Relaxed structures from a DFT study of interstitial H near the interface of amorphous Al2O3 on amorphous InGa3Zn2O8

They can include metastable forms and reference structures, such as a clean host or a free molecule. Learned potentials proposed many of the starting structures, and made any amorphous part.

A periodic cell (Al52Ga30HIn10O158Zn20, charge +1), relaxed in r2SCAN:
271
Lattice="11 0 0 0 11 0 0 0 25.3497" pbc="T T T"
O 7.849 9.36 0.208
Ga 8.312 3.924 0.295
O 0.271 9.897 0.29
In 2.497 3.887 0.454
Zn 7.527 0.297 0.662
Zn 3.585 0.655 0.704
O 5.561 7.179 0.657
Ga 9.567 9.082 0.935
Ga 5.517 5.231 0.961
Ga 3.418 7.335 1.026
O 8.938 5.487 1.127
O 5.802 3.189 1.202
O 3.662 5.458 1.167
O 1.498 7.722 1.211
In 10.981 6.185 1.272
O 8.98 2.832 1.626
O 2.992 2.273 1.686
Zn 10.925 2.854 1.729
O 3.283 10.065 1.725
O 0.355 0.975 1.781
Zn 1.426 9.696 1.919
O 8.974 10.547 2.12
O 6.265 0.343 2.163
O 0.79 4.454 2.328
O 9.854 7.787 2.334
Ga 6.036 2.083 2.616
O 6.001 5.518 2.787
Zn 8.287 6.395 2.767
O 3.929 7.8 2.793
O 7.24 8 3.058
Ga 10.266 0.359 3.175
Zn 8.709 3.645 3.322
Ga 5.619 7.287 3.365
Ga 2.827 2.002 3.471
Ga 3.848 9.842 3.451
In 7.283 10.013 3.457
O 0.369 9.822 3.611
O 7.273 2.433 3.943
O 4.651 2.535 3.864
Zn 4.779 4.57 3.903
O 0.946 6.709 3.866
Ga 10.703 8.06 3.968
O 2.865 0.327 4.123
Ga 1.274 4.804 4.084
O 10.004 1.875 4.266
O 8.72 5.242 4.299
Zn 2.786 7.129 4.343
O 5.421 9.749 4.39
O 1.756 2.941 4.585
O 3.113 5.207 4.675
O 8.685 10.68 4.901
O 2.957 8.904 5.049
Zn 1.606 10.338 5.134
Ga 8.316 1.516 5.216
O 5.176 7.218 5.184
Ga 5.506 2.445 5.56
O 5.919 4.258 5.609
O 10.04 7.995 5.647
O 0.532 4.699 5.83
Zn 10.717 2.904 5.868
Ga 4.628 8.853 5.986
O 6.665 1.132 6.115
In 7.822 4.999 6.216
Zn 4.818 5.837 6.412
O 8.764 2.87 6.488
In 2.45 3.858 6.54
Zn 10.768 6.327 6.607
O 4.064 2.437 6.731
In 9.139 9.579 6.688
O 0.563 10.297 6.696
O 4.551 10.45 6.998
O 7.108 9.16 7.206
O 0.969 2.454 7.438
Ga 6.329 10.807 7.406
O 9.203 5.747 7.489
O 1.353 7.059 7.486
O 6.331 6.003 7.647
O 3.652 5.088 7.747
Zn 1.521 0.585 7.769
O 4.235 8.053 7.797
Ga 0.87 8.752 7.781
O 8.862 0.261 8.064
Ga 4.46 1.927 8.446
In 8.055 2.225 8.467
O 10.129 8.881 8.486
O 6.143 1.178 8.701
Zn 2.927 6.715 8.685
Ga 3.879 9.793 8.683
In 6.205 7.819 8.774
O 3.164 0.748 8.899
O 2.044 9.542 8.908
Ga 5.485 4.829 8.956
O 7.16 4.001 9.101
Ga 0.396 2.744 9.214
Zn 8.808 5.141 9.26
O 9.672 3.228 9.504
O 5.522 9.715 9.618
O 0.272 0.876 9.703
O 4.536 3.296 9.666
O 1.667 3.956 9.79
Ga 9.614 10.927 9.766
Ga 9.526 7.909 9.919
O 4.907 6.301 9.963
O 7.811 7.292 9.978
O 10.145 6.249 10.327
Zn 1.933 0.064 10.371
Zn 6.324 0.255 10.563
O 8.236 1.005 10.551
O 2.242 6.942 10.642
Ga 3.116 3.347 10.821
O 9.798 9.476 10.99
In 0.832 5.436 11.128
O 3.037 9.832 11.317
O 2.484 1.761 11.533
In 9.156 2.615 11.622
Zn 7.803 6.313 11.733
Ga 4.397 6.394 11.745
O 0.011 3.567 11.934
Ga 2.232 8.332 11.908
O 3.539 4.68 12.043
O 5.359 1.04 12.064
O 8.221 4.478 12.134
O 6.053 6.904 12.427
Zn 3.725 0.174 12.532
O 10.335 1.106 12.782
Ga 1.122 1.542 12.81
Ga 9.857 9.087 12.83
O 3.501 7.501 13.009
O 8.494 7.831 12.976
O 0.652 8.341 12.972
O 0.732 5.658 13.256
Ga 6.218 1.878 13.418
O 2.014 0.061 13.517
Ga 6.728 8.236 13.546
O 8.072 2.139 13.601
Al 0.117 4.079 13.638
O 6.015 3.686 13.682
Al 7.859 4.107 13.829
Zn 4.14 4.154 13.767
O 6.544 10.026 13.792
O 1.323 2.859 14.048
Al 0.753 7.071 14.251
O 9.744 10.038 14.4
Ga 9.487 0.962 14.512
O 9.609 4.116 14.54
O 7.515 5.605 14.816
Al 3.769 7.522 14.842
O 4.223 5.718 15.023
O 5.548 1.367 15.13
O 5.797 7.634 15.133
O 3.437 9.322 15.133
Al 2.061 10.477 15.159
O 2.113 6.821 15.296
O 10.361 7.315 15.271
Al 6.491 10.837 15.322
O 3.318 3.435 15.513
Al 5.889 5.799 15.638
Al 8.816 6.525 15.7
O 8.108 0.381 15.845
Al 1.503 2.525 15.821
O 10.565 1.925 15.853
Al 2.578 5.144 15.88
Al 9.993 9.017 15.904
O 2.33 0.969 16.042
O 0.716 9.666 16.042
O 0.876 4.292 16.085
O 8.315 8.239 16.118
Al 4.824 2.698 16.179
Al 9.967 3.676 16.323
O 5.849 4.125 16.498
O 5.819 9.849 16.611
O 8.245 2.995 16.731
Al 6.65 8.22 16.786
Al 4.139 9.372 16.787
O 9.104 5.261 16.93
O 4.122 7.656 17.051
O 6.749 6.362 17.187
Al 8.255 1.367 17.275
Al 7.412 4.461 17.303
O 2.707 5.308 17.625
O 4.399 1.895 17.666
O 2.948 10.208 17.655
O 1.638 2.547 17.798
Al 1.198 9.621 17.782
Al 2.747 1.023 17.917
O 10.275 9.12 18.128
O 10.396 3.482 18.191
Al 2.938 6.979 18.165
O 6.833 1.082 18.326
Al 1.266 4.354 18.26
O 1.484 7.965 18.264
O 9.484 0.848 18.427
Al 0.038 1.833 18.543
O 6.903 8.463 18.538
O 0.972 0.209 18.596
O 0.221 5.755 18.595
Al 9.568 5.064 18.931
Al 7.319 6.747 18.963
Al 10.82 7.447 18.977
H 7.326 0.841 19.127
O 7.591 4.734 19.056
O 9.064 6.854 19.121
Al 5.164 1.594 19.252
Al 9.557 10.284 19.32
O 4.654 9.218 19.642
O 3.427 0.945 19.693
O 3.496 6.74 19.808
Al 6.38 9.661 19.762
O 1.923 4.219 20.052
O 6.012 6.371 20.123
O 8.047 10.203 20.197
O 0.516 1.89 20.267
O 6.017 2.842 20.256
Al 1.047 0.151 20.482
O 5.779 0.357 20.462
Al 6.195 4.628 20.564
Al 4.868 7.7 20.643
O 2.132 9.718 20.603
Al 3.797 10.436 20.641
O 9.869 4.714 20.661
O 0.229 7.495 20.713
Al 2.968 5.432 20.831
O 10.493 10.34 20.79
Al 1.364 3.02 21.245
O 6.4 8.675 21.342
O 4.412 4.566 21.398
Al 0.101 5.819 21.541
Al 6.662 1.673 21.591
Al 1.772 8.139 21.558
O 1.85 6.222 21.945
O 3.646 8.182 21.914
Al 7.739 9.656 21.912
O 8.347 2.352 21.972
O 7.269 4.86 22.038
Al 8.953 4.215 22.101
O 1.083 0.407 22.279
O 2.739 2.453 22.274
O 0.448 3.948 22.402
O 3.981 10.933 22.444
Al 10.706 10.211 22.616
O 7.028 0.11 22.729
Al 4.195 3.374 22.686
O 9.832 5.971 22.814
O 9.177 9.082 22.753
O 5.677 2.429 22.879
Al 2.556 0.821 23.046
O 0.879 8.834 23.057
O 5.086 6.389 23.322
Al 6.651 5.759 23.437
Al 4.249 7.87 23.511
Al 5.41 10.793 23.52
Al 8.789 1.772 23.602
Al 9.322 7.465 23.557
O 10.063 0.56 23.922
O 9.322 3.601 23.954
O 7.634 7.131 23.995
Al 0.102 3.971 24.09
O 5.466 9.107 24.058
O 4.094 3.487 24.449
O 2.16 0.543 24.705
O 2.936 8.002 24.658
Al 5.736 2.562 24.779
O 6.698 4.607 24.833
Al 1.111 8.391 24.803
O 5.155 0.828 24.92
O 7.562 1.922 24.879
O 0.954 5.185 25.006
O 10.327 7.7 24.998
Al 6.638 8.194 25.049
O 0.589 2.612 25.117
Al 0.465 0.754 25.27

A periodic cell (Al52Ga30HIn10O158Zn20, charge +1), relaxed in r2SCAN:
271
Lattice="11 0 0 0 11 0 0 0 25.3497" pbc="T T T"
O 7.846 9.358 0.218
Ga 8.31 3.93 0.303
O 0.269 9.899 0.298
In 2.495 3.887 0.459
Zn 7.528 0.295 0.668
Zn 3.581 0.655 0.712
O 5.559 7.177 0.667
Ga 9.567 9.082 0.944
Ga 5.513 5.227 0.967
Ga 3.418 7.335 1.03
O 8.942 5.49 1.133
O 5.803 3.183 1.205
O 3.659 5.458 1.173
O 1.499 7.725 1.217
In 10.984 6.188 1.281
O 8.976 2.833 1.629
O 2.991 2.273 1.693
Zn 10.921 2.856 1.734
O 3.282 10.064 1.731
O 0.353 0.979 1.786
Zn 1.426 9.696 1.927
O 8.975 10.547 2.128
O 6.265 0.34 2.169
O 0.789 4.454 2.334
O 9.857 7.789 2.344
Ga 6.037 2.08 2.622
O 6.002 5.514 2.792
Zn 8.291 6.395 2.775
O 3.931 7.8 2.798
O 7.242 7.999 3.063
Ga 10.268 0.36 3.182
Zn 8.708 3.642 3.329
Ga 5.62 7.284 3.365
Ga 2.828 2.002 3.478
Ga 3.851 9.842 3.456
In 7.285 10.012 3.465
O 0.371 9.825 3.619
O 7.274 2.427 3.949
O 4.653 2.533 3.87
Zn 4.782 4.568 3.911
O 0.95 6.71 3.869
Ga 10.708 8.061 3.977
O 2.867 0.327 4.128
Ga 1.276 4.805 4.089
O 10.005 1.877 4.272
O 8.721 5.239 4.304
Zn 2.791 7.129 4.348
O 5.424 9.752 4.396
O 1.757 2.941 4.592
O 3.116 5.207 4.68
O 8.689 10.678 4.909
O 2.961 8.903 5.055
Zn 1.611 10.338 5.142
Ga 8.318 1.514 5.225
O 5.178 7.218 5.186
Ga 5.508 2.442 5.566
O 5.923 4.255 5.614
O 10.051 7.997 5.658
O 0.536 4.704 5.836
Zn 10.717 2.91 5.875
Ga 4.634 8.854 5.99
O 6.668 1.131 6.125
In 7.826 4.999 6.223
Zn 4.825 5.837 6.415
O 8.767 2.871 6.494
In 2.454 3.861 6.546
Zn 10.776 6.33 6.622
O 4.064 2.435 6.736
In 9.143 9.579 6.698
O 0.577 10.299 6.71
O 4.557 10.45 7.005
O 7.113 9.159 7.216
O 0.97 2.462 7.446
Ga 6.335 10.806 7.418
O 9.209 5.747 7.494
O 1.36 7.059 7.505
O 6.338 6.002 7.649
Zn 1.522 0.597 7.773
O 3.66 5.088 7.751
O 4.245 8.054 7.8
Ga 0.878 8.755 7.796
O 8.861 0.263 8.072
Ga 4.46 1.927 8.45
In 8.057 2.23 8.474
O 10.134 8.884 8.493
O 6.144 1.181 8.709
Zn 2.943 6.718 8.689
Ga 3.884 9.792 8.689
In 6.212 7.816 8.782
O 3.164 0.746 8.9
O 2.054 9.527 8.934
Ga 5.49 4.828 8.962
O 7.166 4.005 9.108
Ga 0.4 2.752 9.224
Zn 8.815 5.153 9.27
O 9.675 3.235 9.508
O 5.53 9.717 9.624
O 0.276 0.88 9.706
O 4.539 3.294 9.673
O 1.677 3.96 9.794
Ga 9.613 10.937 9.775
Ga 9.532 7.91 9.926
O 4.917 6.3 9.965
O 7.822 7.271 9.979
O 10.182 6.26 10.312
Zn 1.938 0.066 10.376
Zn 6.323 0.265 10.573
O 8.236 1.016 10.558
O 2.303 6.941 10.679
Ga 3.122 3.346 10.831
O 9.785 9.481 10.994
In 0.855 5.446 11.132
O 3.046 9.843 11.332
O 2.484 1.76 11.539
In 9.155 2.633 11.626
Zn 7.761 6.318 11.743
Ga 4.351 6.413 11.736
O 0.012 3.586 11.93
Ga 2.233 8.355 11.934
O 5.36 1.052 12.075
O 8.21 4.49 12.138
O 3.533 4.681 12.053
O 6.016 6.927 12.424
Zn 3.727 0.184 12.549
O 10.333 1.121 12.779
Ga 1.121 1.542 12.816
Ga 9.837 9.089 12.833
O 3.484 7.516 13.042
O 8.465 7.844 12.979
O 0.639 8.351 12.973
O 0.755 5.669 13.257
Ga 6.214 1.891 13.432
O 2.009 0.06 13.526
Ga 6.699 8.248 13.549
O 8.071 2.147 13.612
Al 0.127 4.093 13.632
O 6.015 3.698 13.688
Al 7.859 4.118 13.837
Zn 4.141 4.165 13.78
O 6.515 10.036 13.811
O 1.328 2.867 14.043
Al 0.752 7.081 14.254
O 9.724 10.056 14.395
Ga 9.48 0.979 14.51
O 9.616 4.148 14.525
O 7.503 5.614 14.826
Al 3.757 7.535 14.872
O 4.211 5.729 15.04
O 5.535 1.38 15.143
O 5.788 7.649 15.151
O 3.431 9.337 15.158
Al 2.047 10.48 15.172
O 2.098 6.833 15.318
O 10.346 7.334 15.254
Al 6.471 10.849 15.338
O 3.311 3.442 15.527
Al 5.877 5.806 15.653
Al 8.808 6.54 15.697
O 10.562 1.937 15.84
Al 1.495 2.533 15.82
O 8.089 0.379 15.868
Al 2.567 5.151 15.889
Al 9.976 9.032 15.894
O 2.304 0.973 16.052
O 0.865 4.303 16.074
O 8.307 8.253 16.125
O 0.694 9.673 16.051
Al 4.812 2.699 16.208
Al 9.979 3.705 16.307
O 5.841 4.129 16.511
O 8.277 3.026 16.666
O 5.809 9.879 16.651
Al 6.642 8.233 16.796
Al 4.126 9.385 16.817
O 9.11 5.289 16.93
O 4.106 7.664 17.06
O 6.743 6.37 17.195
Al 8.264 1.403 17.259
Al 7.422 4.465 17.283
O 2.691 5.312 17.634
O 4.338 1.884 17.677
O 2.921 10.21 17.672
O 1.615 2.561 17.802
Al 1.167 9.624 17.796
Al 2.701 1.022 17.926
O 10.382 3.496 18.192
Al 2.92 6.985 18.173
O 10.263 9.136 18.157
O 6.828 1.46 18.309
Al 1.258 4.362 18.281
O 1.465 7.968 18.274
O 9.47 0.87 18.427
O 6.889 8.469 18.545
O 0.957 0.225 18.599
Al 0.021 1.849 18.552
O 0.214 5.761 18.621
Al 9.559 5.068 18.938
H 7.213 1.999 19.025
O 7.59 4.709 19.047
Al 7.308 6.753 18.962
Al 10.801 7.458 18.994
O 9.049 6.853 19.134
Al 5.105 1.607 19.264
Al 9.528 10.312 19.334
O 4.644 9.222 19.637
O 3.385 0.949 19.72
O 3.491 6.741 19.81
Al 6.378 9.681 19.768
O 1.926 4.219 20.062
O 6.008 6.368 20.123
O 8.044 10.162 20.223
O 0.502 1.903 20.275
O 5.999 2.846 20.285
O 5.774 0.362 20.413
Al 1.04 0.163 20.486
Al 6.181 4.636 20.583
Al 4.863 7.707 20.64
O 2.111 9.715 20.604
Al 3.776 10.425 20.641
O 9.856 4.714 20.67
O 0.21 7.501 20.73
Al 2.962 5.438 20.841
O 10.482 10.364 20.798
Al 1.362 3.022 21.256
O 4.406 4.571 21.41
O 6.37 8.674 21.352
Al 0.089 5.82 21.548
Al 6.655 1.644 21.596
Al 1.757 8.142 21.566
O 1.84 6.228 21.948
O 3.636 8.184 21.914
Al 7.729 9.632 21.919
O 8.336 2.348 21.976
O 7.261 4.863 22.048
Al 8.943 4.216 22.11
O 1.082 0.414 22.282
O 2.738 2.457 22.285
O 0.446 3.954 22.409
O 3.978 10.932 22.44
Al 10.698 10.218 22.617
O 7.005 0.096 22.717
Al 4.196 3.373 22.695
O 9.825 5.968 22.827
O 9.172 9.08 22.766
O 5.671 2.416 22.883
Al 2.555 0.823 23.05
O 0.874 8.842 23.065
O 5.079 6.387 23.332
Al 6.645 5.763 23.448
Al 4.242 7.87 23.51
Al 5.399 10.786 23.525
Al 8.791 1.778 23.607
Al 9.32 7.466 23.569
O 10.061 0.562 23.927
O 9.318 3.6 23.959
O 7.629 7.135 24.003
Al 0.099 3.975 24.096
O 5.459 9.103 24.068
O 4.098 3.486 24.458
O 2.159 0.544 24.709
O 2.932 8.002 24.66
Al 5.734 2.551 24.784
O 6.7 4.611 24.842
Al 1.108 8.396 24.809
O 5.148 0.821 24.925
O 7.558 1.913 24.878
O 0.954 5.186 25.013
O 10.326 7.701 25.008
O 0.586 2.614 25.121
Al 6.632 8.195 25.059
Al 0.464 0.755 25.274

A periodic cell (Al52Ga30HIn10O158Zn20, charge +1), relaxed in HSE06:
271
Lattice="11 0 0 0 11 0 0 0 25.3497" pbc="T T T"
Ga 8.37 3.933 0.239
O 7.888 9.348 0.196
O 0.262 9.858 0.266
In 2.541 3.901 0.428
Zn 7.565 0.3 0.73
Zn 3.586 0.665 0.683
O 5.625 7.166 0.673
Ga 9.585 9.06 0.909
Ga 5.55 5.23 0.957
Ga 3.445 7.328 0.983
O 3.694 5.463 1.13
O 8.948 5.486 1.143
O 5.803 3.182 1.205
In 10.98 6.167 1.212
O 1.511 7.691 1.161
O 9.002 2.848 1.593
Zn 10.947 2.854 1.648
O 0.334 0.965 1.72
O 2.966 2.29 1.67
O 3.275 10.097 1.738
Zn 1.434 9.668 1.883
O 8.975 10.524 2.132
O 6.279 0.34 2.193
O 0.78 4.462 2.3
O 9.882 7.782 2.292
Ga 6.045 2.084 2.619
O 3.942 7.806 2.744
O 5.997 5.514 2.786
Zn 8.299 6.399 2.768
Ga 10.281 0.369 3.13
O 7.25 7.996 3.084
Zn 8.703 3.645 3.286
Ga 5.619 7.287 3.334
Ga 2.83 2.01 3.458
Ga 3.848 9.866 3.45
In 7.283 9.998 3.476
O 0.369 9.826 3.579
O 7.287 2.432 3.931
O 4.654 2.534 3.855
Zn 4.781 4.572 3.904
O 0.947 6.717 3.856
Ga 10.707 8.066 3.939
O 2.866 0.346 4.128
Ga 1.267 4.811 4.055
O 10.003 1.83 4.268
O 8.701 5.225 4.295
Zn 2.8 7.126 4.282
O 5.416 9.737 4.383
O 1.755 2.952 4.562
O 3.103 5.204 4.648
O 8.627 10.666 4.941
O 2.953 8.904 5.003
O 5.138 7.207 5.149
Zn 1.596 10.325 5.106
Ga 8.303 1.507 5.207
Ga 5.472 2.446 5.565
O 5.906 4.248 5.614
O 10.025 8.012 5.61
O 0.522 4.7 5.797
Zn 10.697 2.911 5.857
Ga 4.603 8.837 5.961
O 6.639 1.149 6.112
In 7.808 4.973 6.193
Zn 4.809 5.845 6.412
O 8.75 2.85 6.485
In 2.431 3.864 6.509
Zn 10.748 6.335 6.575
O 4.036 2.438 6.733
In 9.106 9.556 6.69
O 0.599 10.295 6.701
O 4.53 10.431 6.981
O 7.088 9.165 7.226
O 0.952 2.481 7.44
Ga 6.3 10.808 7.375
O 9.184 5.723 7.453
O 1.319 7.065 7.482
O 3.62 5.081 7.724
O 6.311 5.996 7.65
Zn 1.5 0.615 7.757
O 4.22 8.038 7.766
Ga 0.865 8.76 7.789
O 8.851 0.254 8.07
Ga 4.433 1.917 8.443
In 8.03 2.209 8.461
O 10.11 8.85 8.452
O 6.114 1.157 8.692
Zn 2.886 6.701 8.674
Ga 3.859 9.774 8.656
In 6.172 7.812 8.768
O 3.139 0.732 8.882
Ga 5.454 4.822 8.945
O 2.046 9.499 8.94
O 7.124 3.978 9.073
Ga 0.366 2.743 9.214
Zn 8.784 5.12 9.22
O 9.639 3.207 9.507
O 5.47 9.689 9.625
O 0.255 0.875 9.693
O 4.489 3.291 9.652
O 1.621 3.947 9.827
Ga 9.592 10.943 9.768
Ga 9.491 7.9 9.886
O 4.869 6.29 9.954
O 7.778 7.293 9.962
O 10.091 6.24 10.326
Zn 1.925 0.06 10.366
Zn 6.279 0.24 10.56
O 8.213 1 10.56
O 2.175 6.914 10.647
Ga 3.085 3.344 10.83
O 9.783 9.469 10.956
In 0.763 5.423 11.135
O 2.967 9.831 11.374
O 2.444 1.764 11.556
In 9.124 2.597 11.638
Zn 7.796 6.309 11.731
Ga 4.394 6.376 11.741
O 10.962 3.555 11.95
Ga 2.202 8.299 11.903
O 3.548 4.668 12.042
O 5.323 1.022 12.074
O 8.207 4.462 12.153
O 6.04 6.913 12.408
Zn 3.678 0.165 12.564
O 10.307 1.141 12.84
Ga 9.839 9.077 12.789
Ga 1.096 1.557 12.852
O 3.481 7.475 12.996
O 8.472 7.843 12.95
O 0.62 8.315 12.971
O 0.65 5.632 13.255
Ga 6.187 1.864 13.416
Ga 6.713 8.249 13.523
O 1.976 0.089 13.575
O 8.032 2.122 13.62
O 5.993 3.672 13.689
Al 0.047 4.055 13.652
Al 7.823 4.085 13.833
Zn 4.126 4.166 13.776
O 6.553 10.038 13.794
O 1.285 2.886 14.084
Al 0.725 7.039 14.24
O 9.718 10.039 14.353
Ga 9.448 0.967 14.566
O 9.562 4.048 14.599
O 7.51 5.593 14.812
Al 3.739 7.508 14.828
O 4.215 5.723 15.036
O 5.529 1.367 15.127
O 5.796 7.625 15.101
O 3.366 9.298 15.126
Al 2.012 10.483 15.208
O 2.091 6.79 15.271
O 10.335 7.278 15.261
Al 6.488 10.848 15.326
O 3.309 3.443 15.516
Al 5.889 5.812 15.63
Al 8.785 6.5 15.724
Al 9.969 8.997 15.795
O 8.097 0.373 15.9
O 10.568 1.911 15.9
Al 1.49 2.541 15.853
Al 2.578 5.145 15.904
O 2.31 0.981 16.075
O 8.326 8.236 16.101
O 0.642 9.677 16.086
Al 4.816 2.706 16.171
O 0.886 4.295 16.171
Al 9.891 3.577 16.379
O 5.839 4.144 16.483
O 5.769 9.812 16.535
Al 6.64 8.231 16.742
Al 4.101 9.362 16.759
O 8.164 2.888 16.928
O 9.066 5.205 16.943
O 4.123 7.652 17.032
O 6.773 6.395 17.164
Al 7.369 4.428 17.328
Al 8.07 1.222 17.463
O 2.714 5.331 17.649
O 2.917 10.195 17.642
O 4.401 1.943 17.666
O 1.642 2.551 17.837
Al 1.157 9.605 17.831
Al 2.77 1.029 17.934
O 10.377 3.459 18.208
Al 1.266 4.364 18.232
Al 2.97 6.996 18.181
O 6.647 0.631 18.332
O 1.491 7.932 18.252
O 10.33 9.093 18.299
O 9.464 0.825 18.483
Al 0.033 1.806 18.516
O 6.962 8.543 18.471
O 0.986 0.227 18.631
O 0.183 5.711 18.677
Al 9.513 5.062 18.875
Al 7.341 6.838 18.943
O 7.568 4.795 19.044
Al 10.858 7.432 19.04
Al 5.243 1.561 19.209
O 9.086 6.821 19.216
Al 6.489 10.077 19.382
Al 9.565 10.28 19.39
O 4.831 9.378 19.638
O 3.498 0.955 19.681
O 3.557 6.853 19.822
O 6.08 2.908 20.133
O 1.968 4.319 20.079
O 6.04 6.439 20.08
O 8.06 10.113 20.24
O 0.515 1.969 20.276
H 10.033 3.405 20.427
Al 1.076 0.19 20.503
Al 6.226 4.699 20.505
O 5.811 0.47 20.627
O 9.673 4.289 20.597
Al 5.025 7.859 20.634
O 2.203 9.784 20.602
O 0.4 7.449 20.738
Al 3.896 10.491 20.688
Al 3.08 5.515 20.83
O 10.531 10.376 20.823
Al 1.463 3.069 21.225
O 4.477 4.575 21.372
Al 6.656 1.821 21.491
Al 1.906 8.214 21.553
O 6.378 8.57 21.588
Al 0.352 5.888 21.696
O 3.735 8.299 21.89
Al 7.715 9.564 21.888
O 8.324 2.335 22.041
O 7.236 4.884 22.034
O 2.053 6.289 22.049
Al 8.872 4.214 22.235
O 1.107 0.446 22.288
O 2.774 2.477 22.28
O 0.519 4.075 22.342
O 4.018 10.967 22.492
O 9.806 6.023 22.552
Al 10.731 10.184 22.611
Al 4.238 3.399 22.676
O 9.207 9.038 22.698
O 7.192 0.07 22.863
O 5.713 2.447 22.856
O 0.942 8.851 23.033
Al 2.581 0.836 23.062
Al 6.618 5.769 23.447
O 5.054 6.389 23.386
Al 8.497 1.284 23.48
Al 9.324 7.44 23.482
Al 4.302 7.922 23.488
Al 5.464 10.807 23.538
O 10.024 0.447 23.878
O 9.348 3.854 23.961
O 7.665 7.089 24.006
Al 0.117 3.929 24.05
O 5.481 9.141 24.138
O 4.119 3.486 24.431
O 2.974 8.027 24.636
O 2.153 0.52 24.703
Al 5.772 2.585 24.781
O 6.699 4.577 24.822
Al 1.139 8.373 24.77
O 5.173 0.862 24.915
O 7.597 1.895 24.875
O 10.369 7.639 24.908
O 0.561 2.556 25.03
O 0.984 5.128 24.972
Al 6.675 8.182 25.046
Al 0.442 0.721 25.22
